Relaxed point defects in La2HfO5 (Pnma)

Each is one defect in a periodic cell, named by the atoms that it adds and removes. Nearby atoms may have rearranged, and its site needn't be the most stable one. Unless it was free, the lattice is the bulk crystal's, which may come from another functional.

One O vacancy (Hf12La24O59, charge +2), loosely relaxed in r2SCAN:
95
Lattice="11.1778 0 0 0 11.8346 0 0 0 11.8972" pbc="T T T"
O 2.809 0.987 0.541
O 2.564 4.942 0.523
O 2.567 8.863 0.522
La 3.99 3.131 0.735
La 3.991 10.68 0.737
La 4.128 6.898 0.759
O 5.531 4.948 1.217
O 5.527 8.855 1.214
O 8.195 0.985 1.343
Hf 9.091 2.927 1.393
O 8.523 4.903 1.357
Hf 9.132 6.902 1.398
O 8.524 8.9 1.358
Hf 9.09 10.875 1.394
O 10.96 2.886 1.863
O 10.998 6.901 1.879
O 10.96 10.914 1.864
La 1.197 0.983 2.622
La 1.158 4.941 2.621
La 1.157 8.862 2.622
O 2.575 2.976 2.744
O 2.576 10.826 2.744
O 2.581 6.902 2.757
O 8.24 2.946 3.22
O 8.209 6.901 3.172
O 8.241 10.858 3.221
La 6.819 4.934 3.336
La 6.82 8.87 3.332
La 6.914 0.984 3.531
O 5.4 2.901 3.882
O 5.401 10.902 3.886
O 5.429 6.903 3.99
O 2.938 0.984 4.537
Hf 3.558 2.955 4.5
Hf 3.567 6.901 4.507
Hf 3.559 10.848 4.5
O 2.955 4.925 4.561
O 2.956 8.877 4.561
O 11.158 0.984 4.723
O 11.137 4.929 4.711
O 11.14 8.873 4.715
La 9.748 2.985 5.207
La 9.679 6.901 5.215
La 9.749 10.818 5.207
O 8.168 0.984 5.42
O 8.163 4.925 5.422
O 8.163 8.877 5.421
O 3.089 2.94 6.471
O 3.04 6.899 6.465
O 3.088 10.862 6.471
La 1.522 0.985 6.688
La 1.508 4.938 6.681
La 1.516 8.858 6.683
O 0.046 6.901 7.14
O 0.089 2.96 7.157
O 0.093 10.841 7.158
O 8.268 2.949 7.318
O 8.209 6.902 7.333
O 8.269 10.855 7.318
Hf 7.663 0.984 7.388
Hf 7.617 4.919 7.377
Hf 7.619 8.885 7.378
O 5.762 4.894 7.922
O 5.765 8.906 7.925
O 5.843 0.985 8.038
La 4.371 2.959 8.594
La 4.392 6.899 8.564
La 4.372 10.844 8.592
O 2.98 0.984 8.738
O 2.964 4.928 8.699
O 2.968 8.875 8.701
O 8.645 0.986 9.123
O 8.564 4.912 9.14
O 8.566 8.892 9.14
La 10.046 2.982 9.276
La 9.944 6.902 9.252
La 10.046 10.825 9.276
O 0.156 4.965 9.949
O 0.157 8.84 9.947
O 0.203 0.986 10.046
Hf 2.073 0.985 10.515
O 2.618 2.985 10.546
Hf 2.01 4.96 10.452
O 2.653 6.902 10.518
Hf 2.01 8.844 10.452
O 2.617 10.819 10.546
O 5.628 6.904 10.68
O 5.605 2.878 10.81
O 5.604 10.92 10.808
La 7.143 0.983 10.919
La 7.067 4.929 11.127
La 7.071 8.877 11.13
O 8.61 2.929 11.324
O 8.613 10.876 11.324
O 8.563 6.901 11.358

One O vacancy (Hf12La24O59), loosely relaxed in r2SCAN:
95
Lattice="11.1778 0 0 0 11.8346 0 0 0 11.8972" pbc="T T T"
O 2.583 0.986 0.54
O 2.583 4.924 0.543
O 2.583 8.882 0.544
La 4.11 2.951 0.753
La 4.109 6.902 0.753
La 4.11 10.856 0.752
O 5.568 0.986 1.202
O 5.554 4.93 1.218
O 5.554 8.877 1.217
O 8.568 0.986 1.36
Hf 9.169 2.962 1.401
O 8.547 4.934 1.358
Hf 9.176 6.903 1.403
O 8.547 8.872 1.359
Hf 9.169 10.844 1.401
O 11.04 2.973 1.879
O 11.045 6.902 1.898
O 11.04 10.831 1.88
La 1.203 0.987 2.622
La 1.233 4.924 2.626
La 1.233 8.88 2.629
O 2.644 2.918 2.803
O 2.645 6.902 2.769
O 2.644 10.889 2.803
O 8.236 2.958 3.176
O 8.242 6.903 3.178
O 8.236 10.849 3.176
La 6.81 0.988 3.328
La 6.828 4.935 3.32
La 6.826 8.87 3.32
O 5.461 2.979 4.043
O 5.462 10.83 4.042
O 5.447 6.903 4.057
Hf 3.603 2.957 4.54
Hf 3.579 6.904 4.544
Hf 3.604 10.847 4.541
O 2.945 4.927 4.587
O 2.945 8.878 4.588
O 11.135 0.985 4.729
O 11.141 4.934 4.727
O 11.139 8.872 4.727
La 9.69 2.964 5.2
La 9.695 6.903 5.201
La 9.69 10.842 5.202
O 8.166 0.986 5.415
O 8.169 4.931 5.413
O 8.168 8.876 5.413
O 3.008 2.908 6.457
O 3.008 6.902 6.487
O 3.007 10.899 6.457
La 1.455 0.988 6.701
La 1.474 4.925 6.691
La 1.475 8.88 6.689
O 0.023 2.973 7.17
O 0.042 6.903 7.164
O 0.026 10.836 7.17
O 8.21 2.959 7.316
O 8.215 6.903 7.312
O 8.21 10.847 7.316
Hf 7.597 0.986 7.363
Hf 7.591 4.932 7.355
Hf 7.591 8.874 7.356
O 5.721 4.929 7.839
O 5.721 8.878 7.841
O 5.74 0.983 7.897
La 4.356 2.953 8.576
La 4.353 6.903 8.569
La 4.35 10.853 8.58
O 2.945 0.987 8.723
O 2.936 4.926 8.714
O 2.934 8.879 8.714
O 8.549 0.986 9.126
O 8.534 4.933 9.127
O 8.535 8.873 9.127
La 9.948 2.964 9.276
La 9.948 6.903 9.273
La 9.947 10.844 9.275
O 0.14 0.986 9.999
O 0.136 4.934 10.017
O 0.135 8.874 10.017
Hf 2.008 0.986 10.493
O 2.627 2.958 10.535
Hf 2.005 4.929 10.495
O 2.629 6.903 10.535
Hf 2.005 8.877 10.495
O 2.624 10.848 10.536
O 5.613 2.96 10.679
O 5.618 6.904 10.676
O 5.613 10.844 10.679
La 7.068 0.985 11.141
La 7.063 4.934 11.147
La 7.064 8.873 11.147
O 8.587 2.961 11.356
O 8.597 6.903 11.356
O 8.588 10.845 11.356

One O vacancy (Hf12La24O59, charge -2), loosely relaxed in r2SCAN:
95
Lattice="11.1778 0 0 0 11.8346 0 0 0 11.8972" pbc="T T T"
O 2.628 0.985 0.579
O 2.596 4.908 0.576
O 2.597 8.899 0.576
La 4.111 6.903 0.738
La 4.19 2.955 0.886
La 4.19 10.85 0.888
O 5.605 0.986 1.133
O 5.581 5.023 1.184
O 5.582 8.782 1.183
O 8.533 4.942 1.34
O 8.533 8.865 1.34
O 8.627 0.986 1.358
Hf 9.141 2.946 1.385
Hf 9.191 6.903 1.383
Hf 9.141 10.86 1.385
O 11.011 3.016 1.864
O 11.059 6.903 1.876
O 11.011 10.79 1.863
La 1.142 0.988 2.619
La 1.247 4.915 2.656
La 1.248 8.892 2.656
O 2.65 6.903 2.784
O 2.557 2.886 2.87
O 2.555 10.923 2.873
O 8.223 2.965 3.178
O 8.282 6.903 3.171
O 8.223 10.841 3.178
La 6.826 4.942 3.27
La 6.825 8.865 3.269
La 6.738 0.986 3.395
O 5.316 3.038 3.493
O 5.313 10.768 3.486
O 5.477 6.904 4.067
Hf 3.65 2.85 4.534
Hf 3.604 6.903 4.545
Hf 3.652 10.956 4.534
O 3.023 4.906 4.594
O 3.024 8.9 4.595
O 11.101 0.985 4.736
O 11.147 4.945 4.73
O 11.146 8.859 4.729
La 9.663 2.941 5.213
La 9.702 6.903 5.213
La 9.663 10.864 5.213
O 8.222 0.986 5.427
O 8.152 4.929 5.41
O 8.152 8.877 5.41
O 2.955 2.915 6.46
O 3.016 6.903 6.485
O 2.954 10.891 6.46
La 1.446 0.985 6.705
La 1.512 4.907 6.662
La 1.512 8.899 6.661
O 0.001 2.996 7.171
O 0.044 6.904 7.169
O 0.002 10.81 7.171
O 8.144 2.947 7.312
O 8.213 6.903 7.305
O 8.147 10.858 7.312
Hf 7.489 0.985 7.353
Hf 7.585 4.928 7.356
Hf 7.586 8.878 7.356
O 5.726 4.947 7.883
O 5.728 8.857 7.889
O 5.929 0.986 8.634
La 4.371 2.927 8.58
La 4.335 6.903 8.589
La 4.371 10.88 8.578
O 2.951 0.986 8.731
O 2.931 4.923 8.726
O 2.932 8.883 8.725
O 8.633 0.986 9.054
O 8.565 4.931 9.104
O 8.566 8.875 9.103
La 9.957 2.944 9.272
La 9.98 6.904 9.264
La 9.958 10.863 9.272
O 0.16 0.987 10.067
O 0.151 4.929 10.052
O 0.152 8.879 10.052
Hf 2.036 0.986 10.536
O 2.629 2.953 10.55
Hf 2.024 4.908 10.521
Hf 2.025 8.898 10.521
O 2.628 10.854 10.549
O 2.631 6.903 10.559
O 5.622 6.902 10.643
O 5.576 3.057 10.745
O 5.576 10.749 10.746
La 6.98 0.986 10.977
La 7.057 4.939 11.129
La 7.056 8.866 11.128
O 8.563 2.955 11.33
O 8.627 6.903 11.332
O 8.563 10.851 11.33

One O vacancy (Hf12La24O59, charge -4), loosely relaxed in r2SCAN:
95
Lattice="11.1778 0 0 0 11.8346 0 0 0 11.8972" pbc="T T T"
O 2.633 0.985 0.568
O 2.609 4.893 0.569
O 2.605 8.911 0.568
La 4.113 6.904 0.733
La 4.209 2.93 0.986
La 4.203 10.876 0.973
O 5.685 0.979 1.072
O 5.593 5.047 1.165
O 5.589 8.769 1.171
O 8.695 0.986 1.316
O 8.53 4.945 1.33
O 8.533 8.859 1.331
Hf 9.15 2.946 1.39
Hf 9.199 6.901 1.385
Hf 9.151 10.86 1.39
O 11.014 3.035 1.874
O 11.063 6.9 1.873
O 11.015 10.77 1.872
La 1.163 0.985 2.636
La 1.279 4.919 2.688
O 2.699 6.903 2.716
La 1.275 8.883 2.688
O 2.538 2.909 2.885
O 2.541 10.892 2.88
O 8.233 2.963 3.176
O 8.306 6.902 3.178
O 8.233 10.844 3.175
La 6.812 4.936 3.269
La 6.816 8.865 3.271
La 6.622 0.986 3.411
O 5.314 3.132 3.444
O 5.328 10.672 3.498
O 5.475 6.902 4.061
Hf 3.674 2.585 4.51
Hf 3.589 6.904 4.537
Hf 3.668 11.216 4.507
O 2.872 5.001 4.593
O 2.865 8.806 4.593
O 11.033 0.985 4.737
O 11.086 4.944 4.728
O 11.083 8.862 4.728
La 9.643 2.94 5.197
La 9.695 6.903 5.217
La 9.64 10.87 5.198
O 8.197 0.986 5.441
O 8.12 4.932 5.424
O 8.121 8.874 5.423
O 2.987 2.891 6.413
O 2.993 10.917 6.417
O 3.08 6.904 6.52
La 1.549 4.901 6.607
La 1.546 8.905 6.607
La 1.41 0.986 6.711
O 0.01 3.005 7.172
O 0.06 6.905 7.168
O 0.003 10.802 7.171
Hf 7.48 0.995 7.343
O 8.155 2.951 7.327
O 8.213 6.903 7.318
O 8.127 10.861 7.323
Hf 7.587 4.926 7.371
Hf 7.583 8.879 7.367
O 5.743 4.953 7.946
O 5.733 8.856 7.913
La 4.374 2.919 8.579
La 4.328 6.903 8.595
La 4.372 10.884 8.587
O 2.949 0.984 8.729
O 5.928 0.983 8.658
O 2.932 4.914 8.722
O 2.929 8.892 8.722
O 8.647 0.988 9.052
O 8.591 4.936 9.103
O 8.586 8.873 9.101
La 9.969 2.945 9.273
La 10.001 6.904 9.264
La 9.963 10.864 9.271
O 0.155 0.984 10.082
O 0.152 4.932 10.085
O 0.15 8.881 10.085
Hf 2.039 0.986 10.539
O 2.611 2.947 10.53
Hf 2.033 4.898 10.526
Hf 2.031 8.907 10.526
O 2.621 10.858 10.534
O 2.629 6.904 10.553
O 5.64 6.909 10.632
O 5.58 3.069 10.738
O 5.581 10.732 10.736
La 6.988 0.987 10.97
La 7.052 4.937 11.128
La 7.055 8.868 11.134
O 8.574 2.969 11.321
O 8.648 6.902 11.324
O 8.573 10.838 11.322

One O vacancy (Hf12La24O59, charge -3, atomic moments summing to 1.1 μB), loosely relaxed in r2SCAN:
95
Lattice="11.1778 0 0 0 11.8346 0 0 0 11.8972" pbc="T T T"
O 2.616 0.985 0.602
O 2.605 4.916 0.609
O 2.605 8.891 0.609
La 4.202 2.952 0.911
La 4.187 6.903 0.89
La 4.203 10.854 0.912
O 5.622 0.986 1.122
O 5.609 4.945 1.125
O 5.609 8.861 1.125
O 8.555 0.986 1.318
O 8.537 4.933 1.326
O 8.538 8.873 1.327
Hf 9.127 2.959 1.361
Hf 9.137 6.903 1.36
Hf 9.127 10.847 1.361
O 11 2.977 1.842
O 11 10.828 1.841
O 11.006 6.901 1.857
La 1.168 0.985 2.631
La 1.207 4.919 2.654
La 1.207 8.885 2.654
O 2.549 6.903 2.838
O 2.553 2.909 2.907
O 2.553 10.896 2.908
O 8.236 2.956 3.168
O 8.242 6.903 3.167
O 8.236 10.851 3.168
La 6.76 0.986 3.305
La 6.798 4.931 3.284
La 6.798 8.876 3.285
O 5.299 2.983 3.364
O 5.299 10.823 3.363
O 5.299 6.904 3.466
Hf 3.699 2.979 4.544
Hf 3.632 6.903 4.534
Hf 3.699 10.826 4.544
O 2.953 4.938 4.584
O 2.953 8.867 4.585
O 11.139 0.985 4.736
O 11.132 4.931 4.732
O 11.132 8.876 4.732
La 9.664 2.957 5.213
La 9.67 6.905 5.214
La 9.663 10.85 5.214
O 8.196 0.987 5.417
O 8.207 4.932 5.415
O 8.205 8.875 5.415
O 2.969 2.921 6.455
O 2.997 6.902 6.491
O 2.968 10.884 6.456
La 1.486 0.985 6.692
La 1.508 4.925 6.666
La 1.508 8.878 6.666
O 0.023 2.981 7.174
O 0.038 6.902 7.167
O 0.023 10.825 7.173
O 8.163 2.959 7.309
O 8.148 6.904 7.303
O 8.163 10.849 7.308
Hf 7.545 0.987 7.363
Hf 7.539 4.927 7.359
Hf 7.539 8.88 7.359
O 5.878 0.986 8.421
O 5.876 4.932 8.431
O 5.877 8.873 8.432
La 4.368 2.953 8.615
La 4.365 6.903 8.624
La 4.368 10.853 8.615
O 2.946 0.986 8.743
O 2.933 4.926 8.734
O 2.934 8.879 8.733
O 8.649 0.987 9.042
O 8.646 4.932 9.039
O 8.647 8.875 9.039
La 9.988 2.959 9.267
La 9.984 6.903 9.262
La 9.988 10.849 9.267
O 0.169 0.987 10.087
O 0.173 4.934 10.08
O 0.173 8.874 10.079
Hf 2.045 0.986 10.55
O 2.634 2.958 10.566
Hf 2.046 4.926 10.551
O 2.642 6.903 10.579
Hf 2.046 8.88 10.55
O 2.633 10.849 10.565
O 5.567 2.956 10.745
O 5.572 6.903 10.743
O 5.567 10.849 10.746
La 6.997 0.986 11.011
La 6.989 4.932 11.005
La 6.989 8.874 11.005
O 8.568 2.962 11.298
O 8.576 6.903 11.297
O 8.568 10.844 11.298

One O vacancy (Hf12La24O59, charge -1, atomic moments summing to 0.5 μB), relaxed in r2SCAN:
95
Lattice="11.1778 0 0 0 11.8346 0 0 0 11.8972" pbc="T T T"
O 2.634 0.985 0.515
O 2.508 4.932 0.516
O 2.506 8.874 0.516
La 4.08 3.045 0.712
La 4.077 6.904 0.726
La 4.08 10.76 0.711
O 5.466 5.021 1.21
O 5.467 8.786 1.211
O 8.619 0.986 1.386
Hf 9.135 2.958 1.421
O 8.519 4.937 1.375
Hf 9.146 6.903 1.421
O 8.519 8.869 1.376
Hf 9.136 10.848 1.421
O 11.024 2.968 1.91
O 11.012 6.903 1.922
O 11.024 10.837 1.911
La 1.236 0.986 2.607
La 1.21 4.925 2.629
La 1.21 8.881 2.63
O 2.658 2.965 2.755
O 2.622 6.903 2.768
O 2.658 10.841 2.755
O 8.204 6.903 3.186
O 8.315 2.961 3.266
La 6.805 4.89 3.303
La 6.806 8.916 3.303
O 8.315 10.845 3.266
La 6.886 0.986 3.361
O 5.451 6.903 4.06
O 5.48 2.954 4.151
O 5.48 10.853 4.15
Hf 3.592 2.952 4.541
Hf 3.584 6.903 4.53
Hf 3.592 10.853 4.54
O 2.954 0.985 4.576
O 2.968 4.926 4.578
O 2.968 8.879 4.578
O 11.175 0.985 4.726
O 11.151 4.939 4.732
O 11.151 8.866 4.733
La 9.716 2.961 5.21
La 9.676 6.902 5.197
La 9.716 10.844 5.21
O 8.206 0.985 5.436
O 8.174 4.937 5.418
O 8.175 8.868 5.418
O 3.003 2.954 6.476
O 3.003 6.902 6.475
O 3.003 10.851 6.476
La 1.487 0.985 6.688
La 1.481 4.937 6.687
La 1.481 8.867 6.687
O 0.056 2.962 7.176
O 0.02 6.902 7.161
O 0.057 10.844 7.176
O 8.214 2.958 7.322
O 8.199 6.903 7.322
O 8.214 10.847 7.322
Hf 7.599 0.985 7.363
Hf 7.586 4.926 7.352
Hf 7.586 8.879 7.352
O 5.724 0.984 7.82
O 5.711 4.925 7.808
O 5.711 8.879 7.808
La 4.369 2.956 8.56
La 4.376 6.903 8.565
La 4.369 10.847 8.56
O 2.959 0.985 8.712
O 2.95 4.933 8.699
O 2.95 8.872 8.699
O 8.537 0.985 9.135
O 8.509 4.927 9.135
O 8.509 8.879 9.135
La 9.953 2.96 9.271
La 9.907 6.903 9.266
La 9.953 10.845 9.27
O 0.152 0.986 9.993
O 0.126 4.948 9.953
O 0.127 8.859 9.951
Hf 2.02 0.985 10.48
O 2.604 2.969 10.509
Hf 1.986 4.938 10.458
O 2.613 6.903 10.504
Hf 1.986 8.868 10.457
O 2.603 10.836 10.509
O 5.626 6.903 10.646
O 5.596 2.958 10.657
O 5.596 10.845 10.657
La 7.146 0.985 11.183
La 7.059 4.898 11.187
La 7.06 8.907 11.188
O 8.679 2.956 11.335
O 8.68 10.849 11.335
O 8.589 6.903 11.371

One O vacancy (Hf12La24O59, charge +1, atomic moments summing to 0.3 μB), loosely relaxed in r2SCAN:
95
Lattice="11.1778 0 0 0 11.8346 0 0 0 11.8972" pbc="T T T"
O 2.672 0.985 0.522
O 2.572 4.931 0.519
O 2.572 8.873 0.52
La 4.03 3.051 0.718
La 4.031 10.753 0.717
La 4.123 6.902 0.754
O 5.528 4.934 1.215
O 5.527 8.87 1.214
O 8.406 0.984 1.354
Hf 9.137 2.939 1.399
O 8.531 4.915 1.36
Hf 9.146 6.902 1.402
O 8.531 8.888 1.36
Hf 9.136 10.864 1.4
O 11.008 2.925 1.876
O 11.014 6.902 1.888
O 11.007 10.877 1.877
La 1.232 0.984 2.619
La 1.199 4.936 2.62
La 1.198 8.87 2.622
O 2.627 2.97 2.754
O 2.611 6.903 2.759
O 2.629 10.834 2.753
O 8.246 2.95 3.204
O 8.217 6.901 3.176
O 8.245 10.853 3.204
La 6.819 4.925 3.331
La 6.819 8.877 3.331
La 6.875 0.984 3.451
O 5.441 6.902 4.014
O 5.458 2.944 4.066
O 5.458 10.859 4.067
Hf 3.582 2.956 4.528
Hf 3.577 6.902 4.52
Hf 3.582 10.847 4.529
O 2.953 0.984 4.564
O 2.959 4.927 4.571
O 2.959 8.876 4.571
O 11.156 0.983 4.721
O 11.146 4.926 4.714
O 11.145 8.875 4.716
La 9.73 2.973 5.202
La 9.689 6.901 5.202
La 9.729 10.828 5.201
O 8.167 0.984 5.411
O 8.174 4.928 5.414
O 8.174 8.874 5.414
O 3.04 2.95 6.477
O 3.029 6.902 6.471
O 3.039 10.853 6.477
La 1.501 0.985 6.689
La 1.501 4.94 6.685
La 1.5 8.862 6.685
O 0.039 6.901 7.148
O 0.064 2.964 7.16
O 0.064 10.84 7.16
O 8.245 2.951 7.315
O 8.211 6.902 7.319
O 8.244 10.853 7.314
Hf 7.631 0.984 7.373
Hf 7.606 4.923 7.361
Hf 7.607 8.881 7.36
O 5.743 4.912 7.871
O 5.744 8.89 7.871
O 5.793 0.983 7.963
La 4.365 2.959 8.573
La 4.383 6.902 8.563
La 4.365 10.843 8.573
O 2.964 0.984 8.718
O 2.956 4.933 8.702
O 2.956 8.87 8.702
O 8.583 0.985 9.133
O 8.547 4.92 9.13
O 8.546 8.883 9.13
La 9.997 2.973 9.27
La 9.937 6.902 9.257
La 9.996 10.831 9.27
O 0.163 0.985 10.013
O 0.145 4.951 9.963
O 0.144 8.854 9.963
Hf 2.032 0.985 10.487
O 2.613 2.974 10.525
Hf 2.004 4.949 10.46
O 2.642 6.902 10.52
Hf 2.004 8.854 10.46
O 2.612 10.83 10.525
O 5.61 2.927 10.725
O 5.623 6.902 10.677
O 5.611 10.872 10.724
La 7.117 0.983 11.026
La 7.066 4.931 11.139
La 7.068 8.872 11.14
O 8.601 2.943 11.338
O 8.603 10.859 11.338
O 8.58 6.901 11.357
